Relaxed structures: Cs3TeO4F

One point defect at a time was put into Cs3TeO4F: Te vacancy; F interstitial. The perfect cell has 36 atoms. Its lattice was held, and the atoms relaxed.

Cs3TeO4F (P-43m), relaxed in r2SCAN+rVV10:
{"group": "P-43m", "cell": {"a": 6.117}, "sites": [["Cs", "3c", 0, 0.5, 0.5], ["F", "1b", 0.5, 0.5, 0.5], ["O", "4e", 0.1719, 0.1719, 0.8281], ["Te", "1a", 0, 0, 0]]}

A neutral Te vacancy in Cs3TeO4F (P-43m), 36-atom cell, spin-polarized, relaxed in HSE06:
{"group": "I-43m", "cell": {"a": 12.426}, "sites": [["Cs", "24g", 0.0017, 0.2428, 0.2428], ["F", "8c", 0.2424, 0.2424, 0.7576], ["O", "8c", 0.0591, 0.0591, 0.9409], ["O", "24g", 0.0843, 0.4157, 0.5843], ["Te", "6b", 0, 0, 0.5]]}

A neutral Te vacancy in Cs3TeO4F (P-43m), 36-atom cell, spin-polarized, relaxed in PBEsol:
{"group": "I-43m", "cell": {"a": 12.266}, "sites": [["Cs", "24g", 0.0007, 0.2422, 0.2422], ["F", "8c", 0.2436, 0.2436, 0.7564], ["O", "8c", 0.0604, 0.0604, 0.9396], ["O", "24g", 0.0862, 0.4136, 0.5864], ["Te", "6b", 0, 0, 0.5]]}

A neutral Te vacancy in Cs3TeO4F (P-43m), 36-atom cell, spin-polarized, relaxed in r2SCAN:
{"group": "I-43m", "cell": {"a": 12.361}, "sites": [["Cs", "24g", 0.0012, 0.2423, 0.2423], ["F", "8c", 0.2445, 0.2445, 0.7555], ["O", "8c", 0.0604, 0.0604, 0.9396], ["O", "24g", 0.0849, 0.4146, 0.5854], ["Te", "6b", 0, 0, 0.5]]}

A neutral Te vacancy in Cs3TeO4F (P-43m), 36-atom cell, spin-polarized, relaxed in r2SCAN+rVV10:
{"group": "I-43m", "cell": {"a": 12.235}, "sites": [["Cs", "24g", 0.0008, 0.2418, 0.2418], ["F", "8c", 0.2456, 0.2456, 0.7544], ["O", "8c", 0.0609, 0.0609, 0.9391], ["O", "24g", 0.0855, 0.4137, 0.5863], ["Te", "6b", 0, 0, 0.5]]}

A neutral F interstitial in Cs3TeO4F (P-43m), 36-atom cell, spin-polarized, relaxed in HSE06:
37
Lattice="6.2132 6.2132 6.2132 6.2132 6.2132 -6.2132 -6.2132 6.2132 -6.2132" pbc="T T T"
O -0.969 11.451 -11.331
Cs 0.147 9.472 -9.271
F -2.884 9.22 -9.174
O 1.185 11.581 -7.237
O 0.145 8.126 -6.484
Cs 3.089 9.342 -6.286
Te -6.146 6.23 -6.227
Cs -2.942 9.356 -6.166
Cs 3.212 15.589 -6.167
Te -0.018 6.376 -6.081
Te 6.288 12.479 -6.11
O -5.006 7.226 -5.231
O 5.176 11.417 -5.148
O -0.917 11.483 -5.121
O 7.278 13.515 -4.998
O 0.145 5.973 -4.33
F 2.99 9.171 -3.286
F -2.884 3.283 -3.237
Cs 6.197 9.218 -3.239
Cs 0.022 9.289 -3.168
Cs 3.089 6.171 -3.115
Cs -2.942 6.29 -3.101
Cs 0.147 3.186 -2.984
F 9.283 9.473 -2.983
Cs 3.176 12.389 -3.047
O 5.955 11.301 -1.156
O 0.979 11.335 -1.122
O -0.969 1.126 -1.006
O -0.917 7.336 -0.974
O 5.176 7.308 -1.04
O 1.185 5.219 -0.876
Cs 3.176 9.409 -0.068
F 8.146 12.328 -0.128
Te 6.288 6.346 0.022
O 4.28 12.439 -0.018
O 7.278 7.459 1.058
Cs 3.212 6.289 3.133

A neutral F interstitial in Cs3TeO4F (P-43m), 36-atom cell, spin-polarized, relaxed in PBEsol:
37
Lattice="6.1331 6.1331 6.1331 6.1331 6.1331 -6.1331 -6.1331 6.1331 -6.1331" pbc="T T T"
O -0.98 11.28 -11.158
F -2.85 9.111 -9.069
Cs 0.144 9.351 -9.147
O 1.198 11.41 -7.171
O 0.143 8.09 -6.377
Cs 3.05 9.22 -6.202
Cs -2.896 9.219 -6.093
Cs 3.163 15.392 -6.098
Te -0.041 6.32 -5.977
Te 6.207 12.32 -6.034
O -4.9 7.138 -5.158
O 5.088 11.246 -5.057
O -0.934 11.307 -5.033
O 7.21 13.375 -4.918
O 0.143 5.919 -4.206
F -2.85 3.227 -3.185
F 2.973 9.063 -3.234
Cs 6.119 9.079 -3.217
Cs 3.05 6.094 -3.076
Cs -2.896 6.203 -3.077
Cs 0.027 9.146 -3.15
F 9.152 9.344 -2.952
Cs 3.136 12.236 -2.997
Cs 0.144 3.149 -2.945
O 0.971 11.146 -1.15
O 5.89 11.136 -1.16
O 5.088 7.239 -1.05
O -0.98 1.138 -1.016
O -0.934 7.263 -0.989
O 1.198 5.126 -0.886
Cs 3.136 9.299 -0.06
F 8.067 12.174 -0.122
Te 6.207 6.262 0.024
Te 0.066 12.273 -0.024
O 4.191 12.272 -0.024
O 7.21 7.378 1.078
Cs 3.163 6.199 3.096

A neutral F interstitial in Cs3TeO4F (P-43m), 36-atom cell, spin-polarized, relaxed in r2SCAN:
37
Lattice="6.1805 6.1805 6.1805 6.1805 6.1805 -6.1805 -6.1805 6.1805 -6.1805" pbc="T T T"
F -2.9 9.197 -9.165
Cs 0.138 9.425 -9.219
O 1.188 11.507 -7.2
O 0.126 8.128 -6.424
Cs 3.069 9.289 -6.247
Cs -2.92 9.298 -6.146
Te 6.246 12.419 -6.081
Te -0.003 6.363 -6.029
O -4.915 7.159 -5.232
O 5.212 5.214 -5.068
O 5.132 11.341 -5.12
O -0.936 11.414 -5.076
O 7.24 13.459 -4.96
O 0.126 5.967 -4.263
Cs 6.155 9.135 -3.256
F -2.9 3.226 -3.194
Cs 0.013 9.21 -3.181
F 3.012 9.161 -3.23
Cs 3.069 6.144 -3.102
Cs -2.92 6.245 -3.093
Cs 0.138 3.172 -2.966
F 9.232 9.391 -3
Cs 3.146 12.321 -3.04
O 0.944 11.234 -1.157
O 6.064 11.235 -1.157
O -0.968 1.143 -0.996
O -0.936 7.315 -0.977
O 5.132 7.271 -1.05
O 1.188 5.191 -0.884
Cs 3.146 9.351 -0.07
O 4.279 12.324 -0.067
Te 6.246 6.311 0.027
Cs 9.343 9.358 0.035
F 8.16 12.348 -0.043
Te 0.072 12.365 -0.026
O 7.24 7.431 1.068
Cs 3.162 6.245 3.147

A neutral F interstitial in Cs3TeO4F (P-43m), 36-atom cell, spin-polarized, relaxed in r2SCAN+rVV10:
37
Lattice="6.1173 6.1173 6.1173 6.1173 6.1173 -6.1173 -6.1173 6.1173 -6.1173" pbc="T T T"
O -0.959 11.274 -11.12
F -2.881 9.111 -9.088
Cs 0.13 9.333 -9.118
O 1.192 11.378 -7.115
O 0.115 8.068 -6.354
Cs 3.04 9.188 -6.175
F 1.988 6.132 -6.132
Cs -2.888 9.208 -6.092
Te 0 6.3 -5.964
Te 6.18 12.3 -6.017
O -4.822 7.071 -5.194
O 5.071 11.208 -5.07
O 7.167 13.335 -4.888
O 0.115 5.91 -4.197
F -2.881 3.177 -3.153
Cs 6.097 9.023 -3.241
Cs 0.013 9.097 -3.168
F 2.996 9.081 -3.184
Cs 3.04 6.089 -3.076
Cs -2.888 6.172 -3.056
F 9.13 9.279 -2.985
Cs 3.112 12.2 -3.018
Cs 9.226 12.288 -2.98
Cs 0.13 3.146 -2.931
O 0.927 11.089 -1.176
O 6.039 11.109 -1.156
O 5.071 7.195 -1.057
O -0.959 1.144 -0.991
O -0.943 7.264 -0.967
O 1.192 5.149 -0.886
Cs 3.112 9.246 -0.064
O 4.223 12.181 -0.083
Te 6.18 6.247 0.036
Cs 9.226 9.284 0.024
Te 0.081 12.228 -0.036
O 5.174 5.18 1.117
O 7.167 7.376 1.071
